Relaxed structures from a DFT study of these cases:
- a 2-atom Cu cluster on Si(110), with one H on each top Si atom
- a single Cu adatom on Si(110), with one H on each top Si atom
- a 3-atom Cu cluster on Si(110), with one H on each top Si atom
- a 4-atom Cu cluster on Si(110), with one H on each top Si atom
- a 5-atom Cu cluster on Si(110), with one H on each top Si atom
- a 6-atom Cu cluster on Si(110), with one H on each top Si atom

They can include metastable forms and reference structures, such as a clean host or a free molecule. Learned potentials proposed many of the starting structures, and made any amorphous part.

A slab (CuH24Si60, net moment 1 μB), relaxed in r2SCAN+rVV10 with the first 24 atoms held:
85
Lattice="11.531 0 0 0 10.8715 0 0 0 28.6" pbc="T T F"
H 0 0.874 2
H 3.844 0.874 2
H 7.687 0.874 2
H 1.922 3.203 2
H 5.766 3.203 2
H 9.609 3.203 2
H 0 6.31 2
H 3.844 6.31 2
H 7.687 6.31 2
H 1.922 8.639 2
H 5.766 8.639 2
H 9.609 8.639 2
Si 0 0 3.214
Si 3.844 0 3.214
Si 7.687 0 3.214
Si 1.922 4.077 3.214
Si 5.766 4.077 3.214
Si 9.609 4.077 3.214
Si 0 5.436 3.214
Si 3.844 5.436 3.214
Si 7.687 5.436 3.214
Si 1.922 9.513 3.214
Si 5.766 9.513 3.214
Si 9.609 9.513 3.214
Si 0.002 1.363 5.127
Si 3.846 1.365 5.125
Si 7.691 1.36 5.121
Si 1.922 2.72 5.128
Si 5.768 2.718 5.129
Si 9.609 2.718 5.125
Si 0.005 6.795 5.128
Si 3.843 6.797 5.125
Si 7.688 6.798 5.126
Si 9.614 8.148 5.125
Si 1.922 8.155 5.127
Si 5.762 8.15 5.125
Si 0.008 0.005 7.044
Si 3.848 0.007 7.039
Si 1.926 4.083 7.045
Si 5.763 4.082 7.042
Si 9.613 4.094 7.031
Si 3.847 5.444 7.045
Si 7.685 5.444 7.047
Si 1.928 9.516 7.045
Si 5.761 9.511 7.036
Si 9.631 9.503 7.039
Si 7.699 10.839 7.012
Si 0.007 5.441 7.05
Si 7.689 1.364 8.917
Si 9.62 2.735 8.946
Si 0.011 1.375 8.96
Si 3.846 1.369 8.951
Si 1.932 2.73 8.965
Si 5.771 2.713 8.954
Si 0.024 6.796 8.976
Si 3.856 6.798 8.966
Si 7.691 6.822 8.958
Si 1.937 8.161 8.968
Si 5.767 8.169 8.961
Si 9.629 8.151 8.963
Si 9.642 4.16 10.825
Si 7.703 10.815 10.81
Si 0.014 0.013 10.871
Si 3.843 0.022 10.873
Si 1.977 4.078 10.886
Si 5.829 4.056 10.878
Si 3.892 5.425 10.871
Si 0.085 5.451 10.91
Si 7.701 5.465 10.87
Si 1.934 9.534 10.876
Si 5.747 9.529 10.882
Si 9.647 9.51 10.874
Cu 8.111 2.342 11.132
H 9.506 3.182 12.036
H 0 0.88 12.09
H 3.853 0.896 12.086
H 7.732 0.921 12.056
H 1.973 3.204 12.098
H 5.759 3.226 12.128
H 0.058 6.317 12.127
H 3.898 6.292 12.089
H 7.706 6.32 12.097
H 1.933 8.672 12.097
H 5.775 8.673 12.106
H 9.629 8.657 12.1

A slab (CuH24Si60, net moment 1 μB), relaxed in r2SCAN+rVV10 with the first 24 atoms held:
85
Lattice="11.531 0 0 0 10.8715 0 0 0 28.6" pbc="T T F"
H 0 0.874 2
H 3.844 0.874 2
H 7.687 0.874 2
H 1.922 3.203 2
H 5.766 3.203 2
H 9.609 3.203 2
H 0 6.31 2
H 3.844 6.31 2
H 7.687 6.31 2
H 1.922 8.639 2
H 5.766 8.639 2
H 9.609 8.639 2
Si 0 0 3.214
Si 3.844 0 3.214
Si 7.687 0 3.214
Si 1.922 4.077 3.214
Si 5.766 4.077 3.214
Si 9.609 4.077 3.214
Si 0 5.436 3.214
Si 3.844 5.436 3.214
Si 7.687 5.436 3.214
Si 1.922 9.513 3.214
Si 5.766 9.513 3.214
Si 9.609 9.513 3.214
Si 0.004 1.357 5.125
Si 3.839 1.357 5.125
Si 7.687 1.355 5.138
Si 1.922 2.721 5.128
Si 5.76 2.707 5.123
Si 9.614 2.708 5.124
Si 3.847 6.802 5.128
Si 7.687 6.809 5.103
Si 11.528 6.802 5.128
Si 1.922 8.158 5.131
Si 5.766 8.163 5.138
Si 9.609 8.163 5.138
Si 0 0.009 7.049
Si 3.843 0.009 7.049
Si 1.921 4.098 7.037
Si 5.75 4.061 7.039
Si 9.624 4.061 7.039
Si 3.847 5.447 7.046
Si 7.686 5.379 6.951
Si 11.527 5.447 7.046
Si 1.922 9.521 7.049
Si 7.688 0.011 7.074
Si 5.765 9.523 7.065
Si 9.61 9.523 7.065
Si 7.688 6.753 8.833
Si 0.008 1.394 8.949
Si 3.835 1.394 8.948
Si 7.687 1.364 9.01
Si 5.77 2.729 8.978
Si 9.604 2.73 8.979
Si 1.921 2.752 8.956
Si 0.004 6.803 8.97
Si 3.838 6.803 8.971
Si 1.922 8.17 8.971
Si 5.766 8.151 8.985
Si 9.608 8.153 8.985
Si 7.686 5.427 10.785
Cu 7.687 7.999 10.823
Si 0.029 0.048 10.858
Si 3.815 0.046 10.856
Si 1.921 4.095 10.883
Si 5.753 4.108 10.884
Si 9.621 4.109 10.885
Si 3.833 5.45 10.888
Si 0.01 5.451 10.888
Si 1.921 9.546 10.874
Si 5.733 9.541 10.914
Si 9.642 9.543 10.914
Si 7.687 10.861 10.941
H 7.684 6.523 11.91
H 0.017 0.91 12.081
H 3.83 0.906 12.08
H 1.921 3.214 12.09
H 5.798 3.254 12.11
H 9.576 3.255 12.11
H 0.006 6.329 12.099
H 3.838 6.328 12.099
H 1.922 8.693 12.102
H 7.687 0.848 12.167
H 5.558 8.736 12.172
H 9.813 8.735 12.171

A slab (CuH24Si60, net moment 1 μB), relaxed in r2SCAN+rVV10 with the first 24 atoms held:
85
Lattice="11.531 0 0 0 10.8715 0 0 0 28.6" pbc="T T F"
H 0 0.874 2
H 3.844 0.874 2
H 7.687 0.874 2
H 1.922 3.203 2
H 5.766 3.203 2
H 9.609 3.203 2
H 0 6.31 2
H 3.844 6.31 2
H 7.687 6.31 2
H 1.922 8.639 2
H 5.766 8.639 2
H 9.609 8.639 2
Si 0 0 3.214
Si 3.844 0 3.214
Si 7.687 0 3.214
Si 1.922 4.077 3.214
Si 5.766 4.077 3.214
Si 9.609 4.077 3.214
Si 0 5.436 3.214
Si 3.844 5.436 3.214
Si 7.687 5.436 3.214
Si 1.922 9.513 3.214
Si 5.766 9.513 3.214
Si 9.609 9.513 3.214
Si 0 1.356 5.129
Si 3.839 1.369 5.124
Si 7.693 1.37 5.123
Si 1.918 2.72 5.125
Si 5.766 2.722 5.137
Si 9.613 2.721 5.125
Si 0 6.791 5.131
Si 3.844 6.786 5.138
Si 7.687 6.786 5.138
Si 1.925 8.147 5.127
Si 5.766 8.141 5.104
Si 9.606 8.146 5.127
Si 3.828 0.015 7.039
Si 7.703 0.016 7.039
Si 1.92 4.068 7.049
Si 9.61 4.069 7.049
Si -0.001 5.428 7.049
Si 1.925 9.501 7.046
Si 9.606 9.502 7.045
Si 5.766 9.569 6.955
Si 0 10.852 7.038
Si 5.764 4.067 7.073
Si 3.842 5.426 7.064
Si 7.687 5.426 7.063
Si 5.764 8.194 8.837
Si 3.846 1.348 8.977
Si 7.682 1.349 8.976
Si 11.529 1.327 8.957
Si 1.912 2.685 8.95
Si 5.763 2.712 9.006
Si 9.616 2.687 8.95
Si -0.001 6.779 8.971
Si 3.844 6.796 8.985
Si 7.685 6.797 8.983
Si 1.917 8.145 8.97
Si 9.613 8.146 8.97
Cu 5.757 6.969 10.843
Si 5.764 9.527 10.787
Si 1.891 4.032 10.86
Si 9.634 4.036 10.858
Si 5.763 4.083 10.938
Si 3.813 5.405 10.913
Si 7.711 5.408 10.912
Si 11.529 5.405 10.875
Si 1.91 9.498 10.888
Si 9.617 9.499 10.887
Si 3.829 10.842 10.885
Si 7.699 10.843 10.883
Si 11.529 10.853 10.883
H 5.766 8.438 11.921
H 3.872 0.826 12.109
H 7.655 0.826 12.109
H 11.529 0.862 12.091
H 1.903 3.17 12.083
H 9.618 3.174 12.082
H -0.001 6.259 12.102
H 1.915 8.62 12.099
H 9.611 8.622 12.099
H 5.764 3.223 12.162
H 3.646 6.212 12.171
H 7.875 6.215 12.171

A slab (CuH24Si60, net moment 1 μB), relaxed in PBEsol with the first 24 atoms held:
85
Lattice="11.531 0 0 0 10.8715 0 0 0 28.6" pbc="T T F"
H 0 0.874 2
H 3.844 0.874 2
H 7.687 0.874 2
H 1.922 3.203 2
H 5.766 3.203 2
H 9.609 3.203 2
H 0 6.31 2
H 3.844 6.31 2
H 7.687 6.31 2
H 1.922 8.639 2
H 5.766 8.639 2
H 9.609 8.639 2
Si 0 0 3.214
Si 3.844 0 3.214
Si 7.687 0 3.214
Si 1.922 4.077 3.214
Si 5.766 4.077 3.214
Si 9.609 4.077 3.214
Si 0 5.436 3.214
Si 3.844 5.436 3.214
Si 7.687 5.436 3.214
Si 1.922 9.513 3.214
Si 5.766 9.513 3.214
Si 9.609 9.513 3.214
Si 0.005 1.357 5.121
Si 3.839 1.357 5.121
Si 7.687 1.354 5.137
Si 1.922 2.72 5.125
Si 5.76 2.705 5.12
Si 9.614 2.705 5.12
Si 3.847 6.803 5.125
Si 7.687 6.812 5.093
Si 11.528 6.803 5.125
Si 1.922 8.158 5.129
Si 5.765 8.164 5.136
Si 9.61 8.164 5.136
Si 7.687 5.369 6.925
Si 0 0.013 7.043
Si 3.843 0.013 7.043
Si 1.922 4.098 7.03
Si 5.749 4.056 7.034
Si 9.626 4.056 7.034
Si 3.848 5.444 7.039
Si 11.527 5.444 7.039
Si 1.922 9.526 7.042
Si 7.688 0.012 7.073
Si 5.764 9.527 7.058
Si 9.611 9.527 7.058
Si 7.687 6.753 8.79
Si 0.006 1.401 8.939
Si 3.837 1.401 8.939
Si 1.922 2.755 8.949
Si 7.688 1.357 9.014
Si 5.776 2.733 8.979
Si 9.599 2.733 8.979
Si 0.007 6.802 8.958
Si 3.836 6.802 8.958
Si 5.764 8.149 8.968
Si 9.61 8.149 8.969
Si 1.922 8.17 8.958
Si 0.031 0.048 10.839
Si 3.813 0.046 10.839
Si 7.687 5.459 10.75
Cu 7.688 8.031 10.764
Si 1.922 4.099 10.872
Si 5.761 4.131 10.874
Si 9.614 4.131 10.874
Si 0.013 5.455 10.877
Si 3.831 5.455 10.877
Si 1.922 9.545 10.858
Si 5.722 9.53 10.904
Si 9.654 9.53 10.905
Si 7.688 10.835 10.937
H 7.687 6.609 11.857
H 0.012 0.909 12.078
H 3.833 0.907 12.078
H 1.922 3.211 12.09
H 5.82 3.28 12.115
H 9.555 3.279 12.115
H 0.011 6.343 12.095
H 3.833 6.343 12.095
H 1.921 8.689 12.098
H 7.687 0.816 12.182
H 5.536 8.718 12.168
H 9.842 8.719 12.169

A slab (CuH24Si60, net moment 1 μB), relaxed in rev-vdW-DF2 with the first 24 atoms held:
85
Lattice="11.531 0 0 0 10.8715 0 0 0 28.6" pbc="T T F"
H 0 0.874 2
H 3.844 0.874 2
H 7.687 0.874 2
H 1.922 3.203 2
H 5.766 3.203 2
H 9.609 3.203 2
H 0 6.31 2
H 3.844 6.31 2
H 7.687 6.31 2
H 1.922 8.639 2
H 5.766 8.639 2
H 9.609 8.639 2
Si 0 0 3.214
Si 3.844 0 3.214
Si 7.687 0 3.214
Si 1.922 4.077 3.214
Si 5.766 4.077 3.214
Si 9.609 4.077 3.214
Si 0 5.436 3.214
Si 3.844 5.436 3.214
Si 7.687 5.436 3.214
Si 1.922 9.513 3.214
Si 5.766 9.513 3.214
Si 9.609 9.513 3.214
Si 0.004 1.355 5.136
Si 3.84 1.355 5.136
Si 7.687 1.354 5.148
Si 1.922 2.724 5.139
Si 5.762 2.713 5.136
Si 9.613 2.713 5.136
Si 3.847 6.799 5.138
Si 7.687 6.803 5.122
Si 11.528 6.799 5.138
Si 1.922 8.159 5.141
Si 5.766 8.164 5.148
Si 9.608 8.164 5.148
Si 7.687 5.393 6.997
Si 0.002 0.01 7.068
Si 3.842 0.009 7.068
Si 7.688 0.01 7.091
Si 1.922 4.098 7.058
Si 5.752 4.064 7.062
Si 9.622 4.064 7.062
Si 3.847 5.451 7.068
Si 11.527 5.451 7.068
Si 1.922 9.517 7.07
Si 5.764 9.52 7.084
Si 9.611 9.52 7.084
Si 7.688 6.763 8.908
Si 0.011 1.39 8.975
Si 3.832 1.389 8.976
Si 7.688 1.362 9.031
Si 5.767 2.729 9.003
Si 9.608 2.729 9.003
Si 1.922 2.756 8.986
Si 0.005 6.801 9.004
Si 3.839 6.802 9.004
Si 1.922 8.174 9.006
Si 5.765 8.158 9.021
Si 9.611 8.158 9.021
Si 0.031 0.057 10.903
Si 3.814 0.056 10.903
Si 1.922 4.092 10.928
Si 5.745 4.086 10.93
Si 9.63 4.086 10.93
Si 0.009 5.45 10.934
Si 3.835 5.45 10.934
Si 7.687 5.398 10.854
Si 1.922 9.548 10.92
Si 7.688 0.007 10.983
Cu 7.689 7.967 10.997
Si 5.732 9.55 10.954
Si 9.644 9.551 10.955
H 7.687 6.445 12.035
H 0.021 0.939 12.124
H 3.824 0.937 12.125
H 1.922 3.194 12.135
H 0.002 6.34 12.149
H 3.842 6.34 12.149
H 7.687 0.891 12.204
H 5.778 3.21 12.153
H 9.598 3.21 12.153
H 1.922 8.682 12.152
H 5.554 8.734 12.221
H 9.824 8.735 12.221

A slab (Cu2H24Si60), relaxed in r2SCAN+rVV10 with the first 24 atoms held:
86
Lattice="11.531 0 0 0 10.8715 0 0 0 28.6" pbc="T T F"
H 0 0.874 2
H 3.844 0.874 2
H 7.687 0.874 2
H 1.922 3.203 2
H 5.766 3.203 2
H 9.609 3.203 2
H 0 6.31 2
H 3.844 6.31 2
H 7.687 6.31 2
H 1.922 8.639 2
H 5.766 8.639 2
H 9.609 8.639 2
Si 0 0 3.214
Si 3.844 0 3.214
Si 7.687 0 3.214
Si 1.922 4.077 3.214
Si 5.766 4.077 3.214
Si 9.609 4.077 3.214
Si 0 5.436 3.214
Si 3.844 5.436 3.214
Si 7.687 5.436 3.214
Si 1.922 9.513 3.214
Si 5.766 9.513 3.214
Si 9.609 9.513 3.214
Si 0.005 1.361 5.128
Si 3.844 1.361 5.127
Si 7.683 1.362 5.127
Si 1.924 2.721 5.129
Si 5.763 2.721 5.129
Si 9.609 2.715 5.127
Si 0.003 6.796 5.125
Si 3.844 6.788 5.141
Si 7.685 6.795 5.125
Si 1.925 8.153 5.131
Si 5.761 8.153 5.131
Si 9.609 8.151 5.123
Si 3.844 0.007 7.048
Si 9.609 4.075 7.045
Si 0 5.434 7.039
Si 7.688 5.434 7.041
Si 9.609 9.53 7.024
Si 0.006 10.869 7.043
Si 7.681 10.87 7.042
Si 1.924 4.077 7.051
Si 5.763 4.077 7.051
Si 3.845 5.438 7.075
Si 1.931 9.508 7.054
Si 5.756 9.509 7.053
Si 7.694 6.829 8.93
Si 11.527 6.829 8.927
Si 9.609 8.183 8.936
Si 7.696 1.345 8.968
Si 11.522 1.345 8.97
Si 3.844 1.351 8.98
Si 1.912 2.699 8.96
Si 5.774 2.699 8.96
Si 9.608 2.718 8.968
Si 3.846 6.745 9.036
Si 1.942 8.14 8.97
Si 5.747 8.143 8.97
Si 7.711 5.484 10.835
Si 11.507 5.483 10.83
Si 1.839 4.073 10.861
Si 5.849 4.073 10.863
Si 9.609 4.115 10.859
Si 1.921 9.503 10.88
Si 5.766 9.506 10.881
Si 9.609 9.511 10.87
Si 0.001 10.848 10.881
Si 3.842 10.844 10.882
Si 7.686 10.85 10.88
Si 3.844 5.306 11
H 1.263 3.132 12.044
H 6.423 3.129 12.044
H -0.001 0.843 12.1
H 7.691 0.849 12.097
H 3.839 0.921 12.073
H 9.613 3.274 12.095
H -0.001 6.332 12.061
H 7.687 6.331 12.066
H 1.921 8.629 12.093
H 5.767 8.632 12.094
H 9.608 8.616 12.067
H 3.842 6.208 12.186
Cu 2.731 3.06 12.722
Cu 4.955 3.063 12.727

A slab (Cu2H24Si60), relaxed in r2SCAN+rVV10 with the first 24 atoms held:
86
Lattice="11.531 0 0 0 10.8715 0 0 0 28.6" pbc="T T F"
H 0 0.874 2
H 3.844 0.874 2
H 7.687 0.874 2
H 1.922 3.203 2
H 5.766 3.203 2
H 9.609 3.203 2
H 0 6.31 2
H 3.844 6.31 2
H 7.687 6.31 2
H 1.922 8.639 2
H 5.766 8.639 2
H 9.609 8.639 2
Si 0 0 3.214
Si 3.844 0 3.214
Si 7.687 0 3.214
Si 1.922 4.077 3.214
Si 5.766 4.077 3.214
Si 9.609 4.077 3.214
Si 0 5.436 3.214
Si 3.844 5.436 3.214
Si 7.687 5.436 3.214
Si 1.922 9.513 3.214
Si 5.766 9.513 3.214
Si 9.609 9.513 3.214
Si 3.844 1.363 5.127
Si 7.69 1.357 5.128
Si 11.529 1.357 5.128
Si 1.917 2.716 5.127
Si 5.77 2.716 5.127
Si 9.609 2.717 5.128
Si 3.844 6.798 5.122
Si 7.692 6.796 5.13
Si 11.527 6.795 5.13
Si 1.919 8.153 5.124
Si 5.768 8.153 5.125
Si 9.609 8.161 5.14
Si 3.844 0.002 7.043
Si 7.69 0 7.049
Si 11.528 -0.001 7.049
Si 1.916 4.08 7.041
Si 5.772 4.08 7.04
Si 9.609 4.071 7.048
Si 3.844 5.42 7.023
Si 1.922 9.515 7.038
Si 5.765 9.514 7.039
Si 7.697 5.441 7.053
Si 11.522 5.442 7.054
Si 9.609 9.51 7.074
Si 3.844 6.766 8.935
Si 1.927 8.12 8.926
Si 5.76 8.12 8.928
Si 0.01 1.378 8.956
Si 3.845 1.359 8.965
Si 7.679 1.379 8.956
Si 1.931 2.732 8.967
Si 5.757 2.732 8.965
Si 9.61 2.726 8.979
Si 7.708 6.807 8.971
Si 11.51 6.81 8.97
Si 9.607 8.209 9.039
Si 1.948 9.466 10.829
Si 5.74 9.465 10.832
Si 0.086 0.003 10.856
Si 7.602 0.004 10.858
Si 1.921 4.099 10.879
Si 5.766 4.098 10.877
Si 9.611 4.103 10.881
Si 0.001 5.444 10.879
Si 3.844 5.436 10.867
Si 7.687 5.441 10.88
Si 3.844 10.836 10.857
Si 9.609 9.65 11.005
H 0.651 0.953 12.034
H 7.037 0.957 12.032
H 3.841 0.805 12.093
H 1.924 3.23 12.095
H 5.76 3.226 12.092
H 9.613 3.161 12.073
H 0.003 6.314 12.094
H 3.845 6.329 12.065
H 7.685 6.312 12.094
H 1.925 8.619 12.06
H 5.765 8.62 12.064
H 9.611 8.74 12.184
Cu 8.496 0.986 12.739
Cu 10.723 0.986 12.738

A slab (Cu2H24Si60), relaxed in r2SCAN+rVV10 with the first 24 atoms held:
86
Lattice="11.531 0 0 0 10.8715 0 0 0 28.6" pbc="T T F"
H 0 0.874 2
H 3.844 0.874 2
H 7.687 0.874 2
H 1.922 3.203 2
H 5.766 3.203 2
H 9.609 3.203 2
H 0 6.31 2
H 3.844 6.31 2
H 7.687 6.31 2
H 1.922 8.639 2
H 5.766 8.639 2
H 9.609 8.639 2
Si 0 0 3.214
Si 3.844 0 3.214
Si 7.687 0 3.214
Si 1.922 4.077 3.214
Si 5.766 4.077 3.214
Si 9.609 4.077 3.214
Si 0 5.436 3.214
Si 3.844 5.436 3.214
Si 7.687 5.436 3.214
Si 1.922 9.513 3.214
Si 5.766 9.513 3.214
Si 9.609 9.513 3.214
Si -0.001 1.358 5.131
Si 3.843 1.358 5.128
Si 7.689 1.358 5.132
Si 1.922 2.716 5.128
Si 5.766 2.715 5.129
Si 9.61 2.717 5.13
Si 0 6.796 5.124
Si 3.844 6.796 5.131
Si 7.687 6.799 5.121
Si 1.921 8.156 5.13
Si 5.767 8.157 5.131
Si 9.61 8.156 5.13
Si 1.92 4.072 7.049
Si 5.764 4.073 7.049
Si 9.611 4.077 7.049
Si 0 5.433 7.036
Si 3.842 5.432 7.048
Si 7.688 5.43 7.027
Si 3.841 10.867 7.044
Si 7.695 0.011 7.061
Si 11.526 0.008 7.059
Si 1.917 9.513 7.052
Si 5.77 9.52 7.05
Si 9.61 9.514 7.051
Si 7.692 6.803 8.928
Si 3.839 1.348 8.964
Si 7.707 1.373 8.987
Si 11.514 1.369 8.984
Si 1.919 2.709 8.969
Si 5.763 2.703 8.964
Si 9.613 2.77 9.005
Si 0.004 6.778 8.956
Si 3.843 6.792 8.967
Si 1.919 8.149 8.968
Si 9.621 8.148 8.968
Si 5.764 8.154 8.966
Si 7.641 5.397 10.801
Si 1.927 4.073 10.879
Si 5.733 4.059 10.879
Si 3.836 5.428 10.88
Si 0.039 5.456 10.9
Si 1.919 9.515 10.881
Si 5.769 9.518 10.879
Si 9.61 9.499 10.89
Si 3.843 10.855 10.876
Si 7.695 10.855 10.887
Si 11.526 10.855 10.888
Si 9.636 4.122 10.985
H 7.519 6.423 12.018
H 7.695 0.845 12.109
H 11.526 0.847 12.108
H 3.845 0.861 12.086
H 9.63 3.106 12.077
H 1.93 3.206 12.097
H 5.775 3.208 12.106
H 3.848 6.294 12.098
H 0.15 6.4 12.051
H 1.923 8.644 12.096
H 5.768 8.643 12.092
H 9.605 8.598 12.092
Cu 8.886 5.839 12.708
Cu 10.245 5.639 14.437

A slab (Cu2H24Si60), relaxed in r2SCAN+rVV10 with the first 24 atoms held:
86
Lattice="11.531 0 0 0 10.8715 0 0 0 28.6" pbc="T T F"
H 0 0.874 2
H 3.844 0.874 2
H 7.687 0.874 2
H 1.922 3.203 2
H 5.766 3.203 2
H 9.609 3.203 2
H 0 6.31 2
H 3.844 6.31 2
H 7.687 6.31 2
H 1.922 8.639 2
H 5.766 8.639 2
H 9.609 8.639 2
Si 0 0 3.214
Si 3.844 0 3.214
Si 7.687 0 3.214
Si 1.922 4.077 3.214
Si 5.766 4.077 3.214
Si 9.609 4.077 3.214
Si 0 5.436 3.214
Si 3.844 5.436 3.214
Si 7.687 5.436 3.214
Si 1.922 9.513 3.214
Si 5.766 9.513 3.214
Si 9.609 9.513 3.214
Si 0.004 1.356 5.131
Si 3.839 1.356 5.131
Si 7.687 1.356 5.129
Si 1.922 2.721 5.132
Si 5.764 2.712 5.12
Si 9.611 2.712 5.12
Si 0.003 6.795 5.134
Si 3.841 6.795 5.134
Si 7.687 6.803 5.118
Si 1.922 8.157 5.134
Si 5.762 8.155 5.13
Si 9.613 8.155 5.129
Si 5.765 4.081 7.025
Si 9.611 4.081 7.025
Si 7.688 5.434 7.021
Si 7.688 10.862 7.047
Si 0.004 0.001 7.056
Si 3.84 0.001 7.056
Si 1.922 4.081 7.054
Si 0 5.439 7.06
Si 3.844 5.439 7.06
Si 1.922 9.501 7.067
Si 5.759 9.511 7.052
Si 9.616 9.511 7.051
Si 5.778 2.728 8.937
Si 9.597 2.727 8.938
Si 7.688 6.802 8.925
Si 3.849 1.369 8.972
Si 7.688 1.358 8.957
Si 11.526 1.369 8.972
Si 1.922 2.722 8.974
Si 3.854 6.774 9.005
Si 11.521 6.774 9.005
Si 1.922 8.134 8.995
Si 5.764 8.156 8.976
Si 9.611 8.157 8.976
Si 5.805 4.09 10.846
Si 9.569 4.09 10.847
Si 3.849 0.002 10.882
Si 7.688 0.016 10.885
Si 11.527 0.001 10.882
Si 1.922 4.058 10.909
Si 3.851 5.396 10.932
Si 11.523 5.396 10.932
Si 7.687 5.52 10.885
Si 1.922 9.532 10.886
Si 5.772 9.533 10.886
Si 9.603 9.533 10.886
H 7.688 6.516 11.996
H 3.853 0.875 12.096
H 7.687 0.914 12.091
H 11.524 0.875 12.095
H 1.922 3.162 12.104
H 5.986 3.154 12.074
H 9.388 3.154 12.075
H 3.871 6.267 12.145
H 11.503 6.267 12.145
H 1.922 8.673 12.11
H 5.772 8.666 12.103
H 9.604 8.666 12.102
Cu 7.685 3.649 12.443
Cu 7.669 3.864 14.666

A slab (Cu2H24Si60), relaxed in r2SCAN+rVV10 with the first 24 atoms held:
86
Lattice="11.531 0 0 0 10.8715 0 0 0 28.6" pbc="T T F"
H 0 0.874 2
H 3.844 0.874 2
H 7.687 0.874 2
H 1.922 3.203 2
H 5.766 3.203 2
H 9.609 3.203 2
H 0 6.31 2
H 3.844 6.31 2
H 7.687 6.31 2
H 1.922 8.639 2
H 5.766 8.639 2
H 9.609 8.639 2
Si 0 0 3.214
Si 3.844 0 3.214
Si 7.687 0 3.214
Si 1.922 4.077 3.214
Si 5.766 4.077 3.214
Si 9.609 4.077 3.214
Si 0 5.436 3.214
Si 3.844 5.436 3.214
Si 7.687 5.436 3.214
Si 1.922 9.513 3.214
Si 5.766 9.513 3.214
Si 9.609 9.513 3.214
Si 0.002 1.36 5.127
Si 3.844 1.36 5.134
Si 7.686 1.362 5.126
Si 1.923 2.721 5.131
Si 5.763 2.721 5.134
Si 9.61 2.719 5.128
Si 0.006 6.796 5.129
Si 3.843 6.791 5.133
Si 7.684 6.792 5.13
Si 5.764 8.149 5.121
Si 9.608 8.149 5.128
Si 1.925 8.154 5.125
Si 7.686 0.001 7.043
Si 9.616 4.099 7.031
Si 1.921 9.506 7.047
Si 5.765 9.506 7.038
Si 9.607 9.511 7.044
Si 11.529 10.866 7.04
Si 1.934 4.073 7.055
Si 5.752 4.075 7.058
Si 0.013 5.442 7.05
Si 3.844 5.449 7.067
Si 7.679 5.436 7.051
Si 3.844 10.86 7.051
Si 7.7 1.415 8.924
Si 11.524 1.371 8.941
Si 9.621 2.755 8.946
Si 5.747 8.123 8.941
Si 3.849 1.333 8.981
Si 1.924 2.703 8.974
Si 5.751 2.734 8.997
Si 3.83 6.748 9.037
Si 0.002 6.795 8.978
Si 7.689 6.791 8.977
Si 1.933 8.142 8.961
Si 9.608 8.153 8.964
Si 7.758 0.088 10.837
Si 5.87 9.611 10.753
Si 11.522 0.025 10.856
Si 1.936 4.073 10.874
Si 5.712 4.113 10.906
Si 9.599 4.098 10.873
Si 0.009 5.412 10.878
Si 7.662 5.422 10.886
Si 1.871 9.503 10.874
Si 9.617 9.537 10.863
Si 3.816 10.844 10.942
Si 3.802 5.478 11.031
H 3.821 0.906 12.113
H 7.698 0.917 12.078
H 11.526 0.886 12.077
H 1.876 3.184 12.076
H 5.782 3.211 12.099
H 9.602 3.2 12.068
H 0.019 6.283 12.095
H 7.683 6.308 12.092
H 1.735 8.604 12.062
H 6.08 8.725 12.062
H 9.581 8.695 12.098
Cu 4.528 9.02 12.523
Cu 3.62 6.922 12.709
H 3.747 8.246 13.694

A slab (Cu2H24Si60), relaxed in PBEsol with the first 24 atoms held:
86
Lattice="11.531 0 0 0 10.8715 0 0 0 28.6" pbc="T T F"
H 0 0.874 2
H 3.844 0.874 2
H 7.687 0.874 2
H 1.922 3.203 2
H 5.766 3.203 2
H 9.609 3.203 2
H 0 6.31 2
H 3.844 6.31 2
H 7.687 6.31 2
H 1.922 8.639 2
H 5.766 8.639 2
H 9.609 8.639 2
Si 0 0 3.214
Si 3.844 0 3.214
Si 7.687 0 3.214
Si 1.922 4.077 3.214
Si 5.766 4.077 3.214
Si 9.609 4.077 3.214
Si 0 5.436 3.214
Si 3.844 5.436 3.214
Si 7.687 5.436 3.214
Si 1.922 9.513 3.214
Si 5.766 9.513 3.214
Si 9.609 9.513 3.214
Si 0.005 1.361 5.125
Si 3.844 1.361 5.123
Si 7.682 1.361 5.125
Si 1.924 2.72 5.124
Si 5.763 2.72 5.124
Si 9.609 2.714 5.125
Si 0.003 6.796 5.121
Si 3.844 6.788 5.14
Si 7.685 6.796 5.121
Si 9.609 8.149 5.119
Si 1.926 8.152 5.128
Si 5.761 8.152 5.128
Si 3.844 0.002 7.037
Si 1.925 4.082 7.039
Si 5.763 4.082 7.038
Si 9.609 4.079 7.038
Si 0.001 5.437 7.035
Si 7.687 5.437 7.035
Si 9.609 9.527 7.016
Si 0.007 10.863 7.035
Si 7.68 10.863 7.034
Si 3.844 5.442 7.078
Si 1.933 9.503 7.051
Si 5.754 9.503 7.051
Si 1.91 2.692 8.932
Si 5.777 2.692 8.931
Si 7.691 6.834 8.923
Si 11.529 6.835 8.921
Si 9.609 8.184 8.93
Si 7.699 1.343 8.953
Si 11.519 1.343 8.954
Si 3.844 1.351 8.959
Si 9.609 2.718 8.954
Si 1.95 8.141 8.973
Si 5.738 8.141 8.973
Si 3.844 6.728 9.056
Si 1.825 4.061 10.832
Si 5.861 4.06 10.832
Si 9.609 4.11 10.845
Si 7.715 5.48 10.82
Si 11.503 5.481 10.819
Si 3.844 0 10.872
Si 1.927 9.521 10.874
Si 5.761 9.521 10.874
Si 9.61 9.517 10.858
Si 0.001 10.854 10.867
Si 7.687 10.854 10.866
Si 3.844 5.259 11.014
H 3.845 1.027 12.05
H 1.239 3.092 12.019
H 6.444 3.088 12.018
H 7.691 0.864 12.09
H 11.529 0.863 12.091
H 9.611 3.265 12.093
H 0.003 6.327 12.065
H 7.683 6.326 12.066
H 1.928 8.648 12.102
H 5.76 8.648 12.102
H 9.609 8.619 12.067
H 3.844 6.157 12.219
Cu 2.729 2.988 12.637
Cu 4.95 2.98 12.63
